Relaxed structures from a DFT study of these cases:
- MoO2Cl2 adsorbed on a full inhibitor layer of benzotriazole (bound by benzotriazole + NH2* → C6H4N3* + NH3; 3.4 per nm²) on amorphous Si3N4 with 4.3 NH2 and 4.3 NH per nm²
- the reaction [C6H4N3]* + MoO2Cl2 → Cl* + [C6H4N3]MoO2Cl at a full inhibitor layer of benzotriazole (bound by benzotriazole + NH2* → C6H4N3* + NH3; 3.4 per nm²) on amorphous Si3N4 with 4.3 NH2 and 4.3 NH per nm²
- the reaction N-H* + MoO2Cl2 → N-MoO2Cl* + HCl at a full inhibitor layer of benzotriazole (bound by benzotriazole + NH2* → C6H4N3* + NH3; 3.4 per nm²) on amorphous Si3N4 with 4.3 NH2 and 4.3 NH per nm²
- MoO2Cl2 adsorbed on a full inhibitor layer of benzotriazole (bound by benzotriazole + NH2* → C6H4N3* + NH3; 3.4 per nm²), less one molecule per cell, on amorphous Si3N4 with 4.3 NH2 and 4.3 NH per nm²
- the reaction [C6H4N3]* + MoO2Cl2 → Cl* + [C6H4N3]MoO2Cl at a full inhibitor layer of benzotriazole (bound by benzotriazole + NH2* → C6H4N3* + NH3; 3.4 per nm²), less one molecule per cell, on amorphous Si3N4 with 4.3 NH2 and 4.3 NH per nm²
- the reaction N-H* + MoO2Cl2 → N-MoO2Cl* + HCl at a full inhibitor layer of benzotriazole (bound by benzotriazole + NH2* → C6H4N3* + NH3; 3.4 per nm²), less one molecule per cell, on amorphous Si3N4 with 4.3 NH2 and 4.3 NH per nm²

They can include metastable forms and reference structures, such as a clean host or a free molecule. Learned potentials proposed many of the starting structures, and made any amorphous part.

A slab (C24Cl2H36MoN54O2Si31), relaxed in r2SCAN+rVV10 with the first 39 atoms held:
150
Lattice="10.7284 0 0 0.5929 10.8538 0 0 0 27.5" pbc="T T F"
H 2.188 4.547 6
H 5.754 2.33 6.18
H 10.494 4.261 6.169
H 3.997 7.335 6.398
H 6.981 8.052 6.417
H 3.483 2.948 6.589
H 6.258 10.457 6.727
H 5.228 4.859 6.786
Si 1.007 4.577 6.898
H 1.956 8.568 7.009
H 10.335 1.802 7.178
N 3.734 6.919 7.282
Si 5.192 1.868 7.478
N 3.711 2.662 7.536
N 8.811 6.255 7.483
H 2.967 10.382 7.474
N 5.474 0.144 7.553
H 8.732 0.884 7.605
H 11.187 8.916 7.608
N 0.959 6.191 7.706
Si 7.428 7.49 7.714
N 8.138 0.096 7.828
Si 4.791 5.75 7.882
Si 2.231 7.385 7.867
N 10.335 8.554 8.019
N 1.193 3.546 8.275
Si 10.277 6.88 8.401
N 3.258 10.443 8.433
Si 10.619 2.415 8.501
N 6.178 6.616 8.522
Si 6.697 0.455 8.707
N 6.376 2.136 8.839
Si 2.889 3.427 8.774
Si 9.291 9.658 8.783
Si 8.696 4.95 8.914
N 7.897 8.588 8.904
N 9.094 3.269 8.985
N 3.942 4.813 9.137
N 2.371 7.853 9.543
Si 2.261 0.797 9.616
N 0.54 1.15 9.578
Si 3.487 9.258 9.628
Si 7.489 3.034 9.835
N 9.798 5.962 9.793
N 7.273 4.745 9.885
N 3.084 2.265 9.995
N 4.982 8.629 9.995
Si 6.634 8.927 10.037
Si 6.425 6.204 10.22
N 7.116 10.533 10.335
N 9.663 10.513 10.308
Si 3.954 5.081 10.833
N 3.408 10.553 10.801
Si 10.522 0.285 10.917
Si 1.982 7.059 11.095
N 7.027 7.606 11.117
N 5.012 6.295 11.234
N 2.325 5.339 11.288
N 7.752 2.458 11.448
Si 10.021 5.742 11.46
Si 8.443 10.298 11.497
Si 3.67 2.463 11.615
Si 4.712 7.95 11.626
N 4.669 3.797 11.652
N 0.399 7.036 11.746
N 0.946 9.704 11.664
N 10.522 4.12 11.852
N 3.036 8.006 12.115
N 4.743 1.258 12.169
Si 4.377 10.705 12.244
N 10.485 1.37 12.305
Si 9.398 2.778 12.337
Si 1.451 4.248 12.323
N 8.992 8.825 12.332
Si 10.655 8.542 12.407
Si 6.455 1.674 12.462
N 8.699 5.997 12.51
Si 7.953 7.492 12.526
N 2.218 2.718 12.552
H 4.956 4.077 12.604
N 5.251 9.286 12.58
N 7.357 0.311 12.849
Si 2.178 9.372 12.819
Si 1.292 1.412 13.208
H 8.578 5.349 13.289
N 2.929 10.852 13.288
H 5.758 9.251 13.483
H 8.11 10.806 13.783
N 8.929 3.228 13.89
N 0.949 8.646 13.898
N 1.457 5.017 13.974
N 6.246 2.458 14.077
N 7.258 7.58 14.203
H 1.258 7.727 14.218
N 5.711 3.642 14.331
H 9.678 3.729 14.375
H 8.587 2.5 14.506
N 2.461 5.721 14.503
N 6.781 8.726 14.711
N 0.466 4.715 14.811
N 1.044 1.824 14.939
O 9.649 10.243 14.966
N 6.599 1.726 15.134
N 7.593 6.656 15.107
N 2.172 2.157 15.576
N 10.68 1.704 15.696
C 5.714 3.71 15.678
C 2.082 5.893 15.792
O 10.165 7.708 15.815
Mo 10.702 9.302 15.893
C 0.835 5.244 15.984
C 6.779 8.535 16.035
H 4.85 5.625 16.147
C 6.28 2.51 16.18
C 7.315 7.242 16.285
Cl 2.217 9.787 16.362
C 5.276 4.717 16.542
H 3.579 7.185 16.715
C 2.67 6.614 16.849
C 0.393 2.002 16.93
C 1.786 2.271 16.857
H 5.929 10.356 16.862
C 6.36 9.386 17.074
C 10.897 5.251 17.218
H 9.948 4.747 17.336
C 6.45 2.3 17.559
C 7.519 6.801 17.605
H 7.956 5.833 17.808
H 6.894 1.384 17.933
H 3.591 2.768 17.95
C 5.433 4.497 17.888
C 2.53 2.579 18.008
C 2.007 6.611 18.052
Cl 10.08 9.781 18.056
H 9.367 1.88 18.204
C 10.431 2.07 18.153
C 0.778 5.928 18.241
C 6.544 8.918 18.35
C 6.026 3.31 18.391
H 5.1 5.252 18.59
C 7.134 7.651 18.61
H 2.42 7.175 18.88
C 1.842 2.622 19.194
H 11.033 5.97 19.214
H 6.249 9.535 19.191
C 0.444 2.379 19.265
H 6.131 3.197 19.465
H 7.283 7.354 19.641
H 2.374 2.854 20.109
H 10.685 2.437 20.232

A slab (C24Cl2H36MoN54O2Si31), relaxed in r2SCAN+rVV10 with the first 39 atoms held:
150
Lattice="10.7284 0 0 0.5929 10.8538 0 0 0 27.5" pbc="T T F"
H 2.188 4.547 6
H 5.754 2.33 6.18
H 10.494 4.261 6.169
H 3.997 7.335 6.398
H 6.981 8.052 6.417
H 3.483 2.948 6.589
H 6.258 10.457 6.727
H 5.228 4.859 6.786
Si 1.007 4.577 6.898
H 1.956 8.568 7.009
H 10.335 1.802 7.178
N 3.734 6.919 7.282
Si 5.192 1.868 7.478
N 3.711 2.662 7.536
N 8.811 6.255 7.483
H 2.967 10.382 7.474
N 5.474 0.144 7.553
H 8.732 0.884 7.605
H 11.187 8.916 7.608
N 0.959 6.191 7.706
Si 7.428 7.49 7.714
N 8.138 0.096 7.828
Si 4.791 5.75 7.882
Si 2.231 7.385 7.867
N 10.335 8.554 8.019
N 1.193 3.546 8.275
Si 10.277 6.88 8.401
N 3.258 10.443 8.433
Si 10.619 2.415 8.501
N 6.178 6.616 8.522
Si 6.697 0.455 8.707
N 6.376 2.136 8.839
Si 2.889 3.427 8.774
Si 9.291 9.658 8.783
Si 8.696 4.95 8.914
N 7.897 8.588 8.904
N 9.094 3.269 8.985
N 3.942 4.813 9.137
N 2.371 7.853 9.543
Si 2.262 0.797 9.617
N 0.541 1.151 9.58
Si 3.486 9.259 9.628
Si 7.488 3.035 9.837
N 9.799 5.961 9.792
N 7.272 4.745 9.885
N 3.087 2.266 9.996
N 4.981 8.629 9.996
Si 6.632 8.926 10.035
Si 6.425 6.204 10.219
N 7.116 10.532 10.334
N 9.663 10.512 10.309
Si 3.952 5.081 10.834
N 3.408 10.554 10.802
Si 10.52 0.285 10.919
Si 1.982 7.057 11.094
N 7.028 7.605 11.113
N 5.012 6.295 11.233
N 2.321 5.336 11.282
N 7.75 2.463 11.455
Si 10.021 5.742 11.458
Si 8.442 10.294 11.496
Si 3.67 2.462 11.617
Si 4.71 7.949 11.625
N 4.666 3.799 11.664
N 0.398 7.035 11.747
N 0.944 9.704 11.668
N 10.521 4.119 11.85
N 3.034 8.006 12.114
N 4.743 1.258 12.17
Si 4.377 10.703 12.245
N 10.481 1.37 12.308
Si 9.398 2.781 12.34
Si 1.449 4.243 12.316
N 8.991 8.822 12.334
Si 10.653 8.54 12.408
Si 6.454 1.672 12.467
N 2.215 2.713 12.55
N 8.697 5.993 12.505
Si 7.951 7.489 12.523
H 4.943 4.084 12.614
N 5.252 9.284 12.58
N 7.355 0.306 12.844
Si 2.177 9.369 12.821
Si 1.29 1.408 13.21
H 8.575 5.344 13.284
N 2.929 10.849 13.289
H 5.748 9.243 13.488
H 8.122 10.814 13.781
N 8.938 3.245 13.894
N 0.947 8.643 13.901
N 1.475 5.014 13.965
N 6.254 2.43 14.097
N 7.251 7.56 14.199
H 1.255 7.724 14.22
N 5.717 3.603 14.393
H 9.69 3.74 14.381
N 2.496 5.728 14.442
H 8.589 2.525 14.515
N 6.757 8.69 14.726
N 0.519 4.715 14.843
N 1.045 1.816 14.942
O 9.64 10.229 14.968
N 6.623 1.666 15.127
N 7.6 6.626 15.087
N 2.179 2.12 15.582
N 10.677 1.719 15.696
C 5.741 3.629 15.743
C 2.171 5.914 15.743
O 10.17 7.695 15.828
Mo 10.694 9.294 15.9
C 0.937 5.26 15.995
C 6.76 8.477 16.047
C 6.316 2.414 16.2
H 4.89 5.53 16.303
C 7.316 7.188 16.275
Cl 2.201 9.798 16.374
C 5.321 4.606 16.65
H 3.701 7.229 16.566
C 2.805 6.652 16.758
C 0.394 2.001 16.932
C 1.794 2.237 16.863
H 5.882 10.268 16.911
C 6.331 9.301 17.102
C 0.335 5.276 17.262
H 10.126 4.768 17.439
C 6.505 2.154 17.567
C 7.534 6.726 17.584
H 7.989 5.762 17.766
H 6.954 1.225 17.9
C 2.544 2.509 18.017
H 3.612 2.666 17.964
C 5.5 4.339 17.986
C 2.208 6.652 17.994
Cl 10.054 9.787 18.055
H 9.362 1.916 18.201
C 10.431 2.078 18.154
C 0.995 5.963 18.248
C 6.094 3.135 18.441
C 6.527 8.813 18.369
C 7.139 7.553 18.606
H 5.183 5.074 18.717
H 2.658 7.225 18.796
C 1.855 2.559 19.203
H 0.573 6.004 19.245
H 6.227 9.41 19.223
C 0.451 2.358 19.27
H 6.215 2.985 19.508
H 7.298 7.241 19.632
H 2.392 2.764 20.122
H 10.693 2.421 20.236

A slab (C24Cl2H36MoN54O2Si31), relaxed in r2SCAN+rVV10 with the first 39 atoms held:
150
Lattice="10.7284 0 0 0.5929 10.8538 0 0 0 27.5" pbc="T T F"
H 2.188 4.547 6
H 5.754 2.33 6.18
H 10.494 4.261 6.169
H 3.997 7.335 6.398
H 6.981 8.052 6.417
H 3.483 2.948 6.589
H 6.258 10.457 6.727
H 5.228 4.859 6.786
Si 1.007 4.577 6.898
H 1.956 8.568 7.009
H 10.335 1.802 7.178
N 3.734 6.919 7.282
Si 5.192 1.868 7.478
N 3.711 2.662 7.536
N 8.811 6.255 7.483
H 2.967 10.382 7.474
N 5.474 0.144 7.553
H 8.732 0.884 7.605
H 11.187 8.916 7.608
N 0.959 6.191 7.706
Si 7.428 7.49 7.714
N 8.138 0.096 7.828
Si 4.791 5.75 7.882
Si 2.231 7.385 7.867
N 10.335 8.554 8.019
N 1.193 3.546 8.275
Si 10.277 6.88 8.401
N 3.258 10.443 8.433
Si 10.619 2.415 8.501
N 6.178 6.616 8.522
Si 6.697 0.455 8.707
N 6.376 2.136 8.839
Si 2.889 3.427 8.774
Si 9.291 9.658 8.783
Si 8.696 4.95 8.914
N 7.897 8.588 8.904
N 9.094 3.269 8.985
N 3.942 4.813 9.137
N 2.371 7.853 9.543
Si 2.271 0.799 9.61
N 0.552 1.146 9.567
Si 3.49 9.262 9.626
Si 7.49 3.034 9.827
N 9.802 5.962 9.798
N 7.272 4.743 9.886
N 3.08 2.276 10.003
N 4.98 8.619 10.001
Si 6.635 8.923 10.044
Si 6.426 6.204 10.222
N 7.118 10.536 10.335
N 9.675 10.519 10.308
Si 3.943 5.095 10.827
N 3.448 10.565 10.777
Si 10.566 0.234 10.905
Si 1.949 7.105 11.11
N 7.043 7.594 11.105
N 5.011 6.296 11.242
N 2.315 5.363 11.311
N 7.752 2.448 11.438
Si 10.006 5.769 11.473
Si 8.445 10.337 11.494
Si 3.674 2.466 11.618
N 4.66 3.807 11.644
Si 4.684 7.95 11.631
N 1.029 9.659 11.621
N 11.103 7.06 11.785
N 10.5 4.131 11.877
N 4.744 1.262 12.177
N 3.026 7.966 12.169
Si 4.373 10.698 12.231
N 10.5 1.356 12.271
Si 9.395 2.743 12.323
Si 1.434 4.239 12.277
N 8.969 8.867 12.317
Si 10.645 8.611 12.419
Si 6.447 1.698 12.463
N 8.673 6.01 12.512
Si 7.951 7.523 12.521
N 2.218 2.738 12.564
H 5.006 4.107 12.566
N 5.27 9.284 12.563
N 7.397 0.367 12.876
Si 2.177 9.32 12.996
N 2.344 0.017 13.246
Si 1.298 1.391 13.166
H 8.604 5.411 13.332
H 5.649 9.208 13.523
H 7.929 10.723 13.756
N 8.921 3.122 13.899
N 0.773 8.847 13.904
N 6.215 2.567 14.038
N 1.423 4.97 14.021
N 7.331 7.638 14.235
N 5.854 3.827 14.25
H 3.015 6.258 14.267
H 9.66 3.602 14.402
H 8.602 2.347 14.469
N 2.421 5.564 14.724
N 6.728 8.718 14.75
N 0.526 4.488 14.827
N 1.054 1.694 14.921
N 6.445 1.828 15.117
N 7.934 6.851 15.136
Cl 3.203 8.636 15.27
N 10.696 1.387 15.629
N 2.158 1.982 15.617
C 5.859 3.936 15.595
Mo 0.504 8.777 15.845
C 2.11 5.492 16.043
H 5.332 5.996 16.016
O 9.83 9.712 16.009
C 6.234 2.679 16.138
C 0.893 4.778 16.083
O 10.676 7.203 16.074
C 6.917 8.62 16.071
C 7.698 7.459 16.311
C 5.595 5.029 16.428
C 0.383 1.504 16.904
C 1.759 1.867 16.895
H 5.847 10.31 16.915
C 6.481 9.456 17.114
C 2.668 6.027 17.206
H 3.545 6.651 17.191
H 9.974 4.034 17.271
C 10.92 4.559 17.275
C 6.361 2.483 17.522
C 8.118 7.133 17.613
C 5.721 4.825 17.782
H 8.741 6.27 17.796
H 6.656 1.521 17.923
Cl 1.499 9.221 17.911
H 9.363 1.049 18.105
C 10.403 1.352 18.108
C 2.466 2.074 18.092
H 3.512 2.357 18.083
C 6.101 3.571 18.323
C 0.762 5.061 18.414
C 1.977 5.782 18.372
C 6.904 9.117 18.374
H 5.541 5.649 18.462
C 7.726 7.981 18.617
H 6.607 9.729 19.219
C 0.378 1.573 19.266
C 1.756 1.922 19.257
H 2.366 6.197 19.294
H 6.188 3.477 19.399
H 0.269 4.922 19.368
H 8.051 7.788 19.633
H 10.61 1.456 20.222
H 2.254 2.076 20.208

A slab (C24ClH35MoN54O2Si31), relaxed in r2SCAN+rVV10 with the first 39 atoms held:
148
Lattice="10.7284 0 0 0.5929 10.8538 0 0 0 27.5" pbc="T T F"
H 2.188 4.547 6
H 5.754 2.33 6.18
H 10.494 4.261 6.169
H 3.997 7.335 6.398
H 6.981 8.052 6.417
H 3.483 2.948 6.589
H 6.258 10.457 6.727
H 5.228 4.859 6.786
Si 1.007 4.577 6.898
H 1.956 8.568 7.009
H 10.335 1.802 7.178
N 3.734 6.919 7.282
Si 5.192 1.868 7.478
N 3.711 2.662 7.536
N 8.811 6.255 7.483
H 2.967 10.382 7.474
N 5.474 0.144 7.553
H 8.732 0.884 7.605
H 11.187 8.916 7.608
N 0.959 6.191 7.706
Si 7.428 7.49 7.714
N 8.138 0.096 7.828
Si 4.791 5.75 7.882
Si 2.231 7.385 7.867
N 10.335 8.554 8.019
N 1.193 3.546 8.275
Si 10.277 6.88 8.401
N 3.258 10.443 8.433
Si 10.619 2.415 8.501
N 6.178 6.616 8.522
Si 6.697 0.455 8.707
N 6.376 2.136 8.839
Si 2.889 3.427 8.774
Si 9.291 9.658 8.783
Si 8.696 4.95 8.914
N 7.897 8.588 8.904
N 9.094 3.269 8.985
N 3.942 4.813 9.137
N 2.371 7.853 9.543
Si 2.268 0.8 9.614
N 0.546 1.156 9.576
Si 3.481 9.26 9.632
Si 7.488 3.034 9.838
N 9.803 5.959 9.79
N 7.271 4.743 9.886
N 3.091 2.269 9.998
N 4.976 8.628 10.001
Si 6.629 8.922 10.036
Si 6.42 6.201 10.217
N 7.107 10.532 10.337
N 9.651 10.529 10.305
Si 3.943 5.082 10.833
N 3.422 10.565 10.801
Si 10.523 0.279 10.9
Si 1.973 7.059 11.096
N 7.031 7.596 11.103
N 5.006 6.293 11.234
N 2.306 5.33 11.258
N 7.748 2.462 11.461
Si 10.027 5.744 11.456
Si 8.434 10.309 11.493
Si 3.672 2.453 11.622
Si 4.695 7.946 11.628
N 0.97 9.676 11.573
N 4.652 3.802 11.675
N 0.391 7.046 11.75
N 10.523 4.112 11.837
N 3.023 8.011 12.116
N 4.746 1.253 12.186
Si 4.381 10.692 12.247
N 10.474 1.353 12.304
Si 9.402 2.781 12.336
Si 1.449 4.228 12.298
N 8.978 8.834 12.322
Si 10.645 8.569 12.373
Si 6.458 1.676 12.481
N 8.701 5.994 12.495
Si 7.953 7.487 12.507
N 2.21 2.69 12.552
H 4.928 4.096 12.622
N 5.263 9.275 12.58
Si 2.143 9.363 12.815
N 7.385 0.323 12.863
Si 1.286 1.38 13.198
H 8.569 5.336 13.266
N 2.929 10.822 13.297
H 5.717 9.212 13.507
H 8.055 10.772 13.789
N 8.951 3.306 13.88
N 1.547 5.016 13.921
N 0.847 8.794 13.873
N 6.249 2.428 14.114
N 2.563 5.816 14.228
N 7.266 7.537 14.192
N 5.73 3.605 14.432
H 9.72 3.762 14.376
H 8.556 2.619 14.509
N 6.72 8.627 14.747
N 0.981 1.716 14.932
N 0.734 4.682 14.925
N 6.542 1.612 15.129
N 7.66 6.598 15.058
C 2.392 6.051 15.542
O 9.434 9.984 15.489
N 10.539 1.671 15.566
Mo 10.831 9.038 15.626
N 2.056 1.984 15.68
C 5.689 3.574 15.783
C 1.265 5.312 15.989
H 3.933 7.496 16.07
C 6.734 8.379 16.063
C 6.196 2.322 16.215
O 10.263 7.544 16.163
C 7.344 7.11 16.258
H 4.894 5.488 16.395
C 3.111 6.88 16.419
C 5.262 4.528 16.712
C 0.134 1.957 16.836
C 1.543 2.136 16.912
H 5.787 10.109 16.975
C 6.27 9.153 17.14
Cl 1.54 9.84 17.181
C 0.88 5.322 17.339
C 6.284 1.991 17.578
C 7.56 6.607 17.553
H 10.756 4.752 17.684
H 8.051 5.655 17.704
C 2.73 6.864 17.739
H 6.676 1.031 17.893
H 8.979 1.902 17.916
C 10.052 2.033 17.982
C 5.346 4.194 18.042
C 2.18 2.367 18.143
H 3.253 2.495 18.199
C 1.638 6.083 18.194
C 6.474 8.632 18.393
C 5.854 2.943 18.473
H 3.264 7.483 18.451
C 7.122 7.382 18.596
H 5.021 4.914 18.784
C 10.693 2.263 19.175
H 1.385 6.11 19.247
C 1.375 2.418 19.254
H 6.142 9.189 19.262
H 5.9 2.737 19.537
H 7.269 7.038 19.613
H 10.114 2.322 20.089
H 1.821 2.59 20.227

A slab (C24H36N54Si31), relaxed in r2SCAN+rVV10 with the first 39 atoms held:
145
Lattice="10.7284 0 0 0.5929 10.8538 0 0 0 27.5" pbc="T T F"
H 2.188 4.547 6
H 5.754 2.33 6.18
H 10.494 4.261 6.169
H 3.997 7.335 6.398
H 6.981 8.052 6.417
H 3.483 2.948 6.589
H 6.258 10.457 6.727
H 5.228 4.859 6.786
Si 1.007 4.577 6.898
H 1.956 8.568 7.009
H 10.335 1.802 7.178
N 3.734 6.919 7.282
Si 5.192 1.868 7.478
N 3.711 2.662 7.536
N 8.811 6.255 7.483
H 2.967 10.382 7.474
N 5.474 0.144 7.553
H 8.732 0.884 7.605
H 11.187 8.916 7.608
N 0.959 6.191 7.706
Si 7.428 7.49 7.714
N 8.138 0.096 7.828
Si 4.791 5.75 7.882
Si 2.231 7.385 7.867
N 10.335 8.554 8.019
N 1.193 3.546 8.275
Si 10.277 6.88 8.401
N 3.258 10.443 8.433
Si 10.619 2.415 8.501
N 6.178 6.616 8.522
Si 6.697 0.455 8.707
N 6.376 2.136 8.839
Si 2.889 3.427 8.774
Si 9.291 9.658 8.783
Si 8.696 4.95 8.914
N 7.897 8.588 8.904
N 9.094 3.269 8.985
N 3.942 4.813 9.137
N 2.371 7.853 9.543
Si 2.27 0.803 9.61
N 0.549 1.149 9.567
Si 3.48 9.262 9.632
Si 7.493 3.033 9.831
N 9.797 5.961 9.793
N 7.271 4.741 9.886
N 3.09 2.271 9.999
N 4.981 8.638 10.004
Si 6.636 8.923 10.04
Si 6.42 6.198 10.219
N 7.112 10.535 10.342
N 9.656 10.539 10.297
Si 3.937 5.086 10.828
N 3.423 10.568 10.797
Si 10.538 0.259 10.896
Si 1.959 7.069 11.106
N 7.033 7.592 11.109
N 5.004 6.295 11.229
N 2.303 5.334 11.267
N 7.759 2.456 11.45
Si 10.015 5.752 11.462
Si 8.447 10.323 11.492
Si 3.672 2.461 11.622
Si 4.683 7.946 11.616
N 0.972 9.673 11.604
N 4.658 3.803 11.652
N 10.506 4.116 11.848
N 11.107 7.043 11.763
N 3.028 8.001 12.128
N 4.749 1.257 12.186
Si 4.382 10.695 12.24
N 10.491 1.349 12.28
Si 9.414 2.759 12.331
Si 1.439 4.231 12.296
N 8.982 8.85 12.3
Si 10.652 8.569 12.439
Si 6.457 1.697 12.461
N 8.683 6.006 12.511
Si 7.957 7.515 12.51
N 2.212 2.703 12.554
H 4.996 4.12 12.57
N 5.277 9.274 12.574
N 7.396 0.355 12.873
Si 2.14 9.356 12.85
Si 1.292 1.377 13.181
H 8.569 5.344 13.274
N 2.95 10.829 13.3
H 5.453 9.076 13.567
H 7.985 10.756 13.775
N 8.995 3.193 13.912
N 1.474 5.034 13.93
N 0.863 8.815 13.874
N 6.256 2.582 14.025
N 6.014 3.872 14.204
N 7.412 7.706 14.271
H 9.712 3.748 14.383
N 2.553 5.681 14.351
H 8.661 2.471 14.537
H 0.921 8.178 14.654
N 0.459 4.959 14.789
N 6.302 8.19 14.831
N 0.968 1.768 14.9
N 6.367 1.839 15.127
N 8.49 7.707 15.059
C 5.976 4.005 15.545
N 10.652 1.339 15.608
N 1.959 2.35 15.584
C 2.217 6.081 15.595
C 0.905 5.612 15.877
H 5.653 6.111 15.885
C 6.189 2.728 16.124
C 6.677 8.546 16.073
C 8.056 8.243 16.216
C 5.798 5.144 16.34
H 3.893 7.269 16.296
C 2.918 6.864 16.528
C 0.241 1.689 16.868
C 1.519 2.32 16.852
H 4.898 9.412 16.98
C 11.02 5.849 17.117
C 5.942 9.152 17.106
H 10.028 5.473 17.336
C 8.746 8.556 17.4
C 6.2 2.553 17.518
H 9.804 8.356 17.498
C 5.823 4.962 17.702
C 2.301 7.096 17.735
H 6.347 1.573 17.954
C 2.111 2.803 18.032
H 3.079 3.292 18.012
C 1.014 6.578 18.032
H 9.281 1.053 18.077
C 10.254 1.529 18.068
C 6.012 3.68 18.283
C 6.631 9.437 18.26
H 5.687 5.816 18.355
C 8.014 9.147 18.402
H 2.807 7.692 18.486
H 0.587 6.78 19.008
H 6.113 9.918 19.082
C 0.124 2.002 19.211
C 1.4 2.629 19.193
H 8.506 9.416 19.33
H 6.002 3.596 19.364
H 1.816 2.985 20.129
H 10.341 1.899 20.161

A slab (C24Cl2H36MoN54O2Si31), relaxed in r2SCAN+rVV10 with the first 39 atoms held:
150
Lattice="10.7284 0 0 0.5929 10.8538 0 0 0 27.5" pbc="T T F"
H 2.188 4.547 6
H 5.754 2.33 6.18
H 10.494 4.261 6.169
H 3.997 7.335 6.398
H 6.981 8.052 6.417
H 3.483 2.948 6.589
H 6.258 10.457 6.727
H 5.228 4.859 6.786
Si 1.007 4.577 6.898
H 1.956 8.568 7.009
H 10.335 1.802 7.178
N 3.734 6.919 7.282
Si 5.192 1.868 7.478
N 3.711 2.662 7.536
N 8.811 6.255 7.483
H 2.967 10.382 7.474
N 5.474 0.144 7.553
H 8.732 0.884 7.605
H 11.187 8.916 7.608
N 0.959 6.191 7.706
Si 7.428 7.49 7.714
N 8.138 0.096 7.828
Si 4.791 5.75 7.882
Si 2.231 7.385 7.867
N 10.335 8.554 8.019
N 1.193 3.546 8.275
Si 10.277 6.88 8.401
N 3.258 10.443 8.433
Si 10.619 2.415 8.501
N 6.178 6.616 8.522
Si 6.697 0.455 8.707
N 6.376 2.136 8.839
Si 2.889 3.427 8.774
Si 9.291 9.658 8.783
Si 8.696 4.95 8.914
N 7.897 8.588 8.904
N 9.094 3.269 8.985
N 3.942 4.813 9.137
N 2.371 7.853 9.543
Si 2.264 0.801 9.609
N 0.545 1.145 9.565
Si 3.487 9.261 9.636
Si 7.489 3.036 9.838
N 9.795 5.962 9.786
N 7.268 4.742 9.878
N 3.083 2.273 9.993
N 4.987 8.644 10.041
Si 6.645 8.917 10.045
Si 6.417 6.193 10.211
N 7.12 10.527 10.346
N 9.654 10.534 10.316
Si 3.932 5.094 10.826
N 3.418 10.567 10.797
Si 10.545 0.254 10.904
Si 1.968 7.072 11.113
N 7.055 7.571 11.087
N 5.006 6.295 11.224
N 2.309 5.337 11.296
Si 10.034 5.739 11.441
N 7.748 2.496 11.475
Si 8.434 10.329 11.518
Si 3.679 2.456 11.604
N 0.982 9.663 11.599
N 4.657 3.813 11.659
N 11.112 7.043 11.748
Si 4.699 7.939 11.655
N 10.513 4.097 11.806
N 4.781 1.251 12.088
N 3.039 7.988 12.155
Si 4.4 10.71 12.223
N 10.526 1.338 12.29
Si 9.44 2.732 12.333
Si 1.432 4.214 12.308
N 8.978 8.857 12.345
Si 10.653 8.566 12.428
Si 6.448 1.734 12.5
N 8.704 5.979 12.505
Si 7.974 7.494 12.479
N 2.235 2.701 12.555
H 4.903 4.14 12.589
N 5.295 9.288 12.598
N 7.343 0.35 12.895
Si 2.147 9.359 12.851
Si 1.329 1.38 13.228
N 2.974 10.821 13.298
H 8.992 5.633 13.421
H 5.367 9.119 13.595
H 7.594 0.008 13.815
N 0.863 8.807 13.866
N 9.085 2.907 13.961
N 1.35 4.921 13.983
N 5.957 2.605 14.064
N 7.203 7.523 14.119
H 8.351 3.521 14.293
N 5.93 7.297 14.427
H 9.164 2.092 14.55
N 10.92 5.329 14.501
H 0.918 8.16 14.639
N 4.943 2.012 14.715
N 6.575 3.572 14.749
N 2.385 4.869 14.824
N 8.044 7.666 15.144
Cl 0.954 1.823 15.208
C 0.478 5.549 15.793
C 5.921 7.331 15.775
H 6.118 10.503 15.813
C 4.921 2.617 15.912
C 5.969 3.57 15.95
C 1.852 5.26 15.999
N 8.949 10.698 16.109
C 7.25 7.544 16.226
H 3.842 7.109 16.313
Cl 2.376 9.469 16.62
H 9.322 6.127 16.669
C 4.852 7.243 16.671
C 10.37 5.946 16.848
C 6.537 10.587 16.808
N 10.028 10.791 16.822
H 3.263 1.706 16.977
C 4.107 2.379 17.032
C 7.912 10.732 17.009
C 6.302 4.236 17.143
H 7.123 4.938 17.191
C 2.414 5.373 17.283
H 3.452 5.138 17.454
C 7.542 7.612 17.602
H 4.678 10.42 17.823
C 5.745 10.559 17.933
C 5.151 7.326 18.008
H 8.551 7.779 17.957
N 9.186 0.035 18.147
C 10.944 6.064 18.089
Mo 1.057 10.499 18.141
C 4.457 3.02 18.193
C 5.555 3.919 18.252
C 1.59 5.782 18.301
C 8.438 10.845 18.321
C 6.482 7.491 18.467
O 1.252 1.065 18.585
H 4.349 7.261 18.735
H 10.338 6.359 18.939
H 3.871 2.847 19.089
H 5.792 4.39 19.199
C 6.277 10.699 19.232
H 1.989 5.877 19.305
H 6.66 7.551 19.535
O 1.12 9.472 19.475
C 7.627 10.85 19.457
H 5.597 10.678 20.075
H 7.45 0.093 20.451
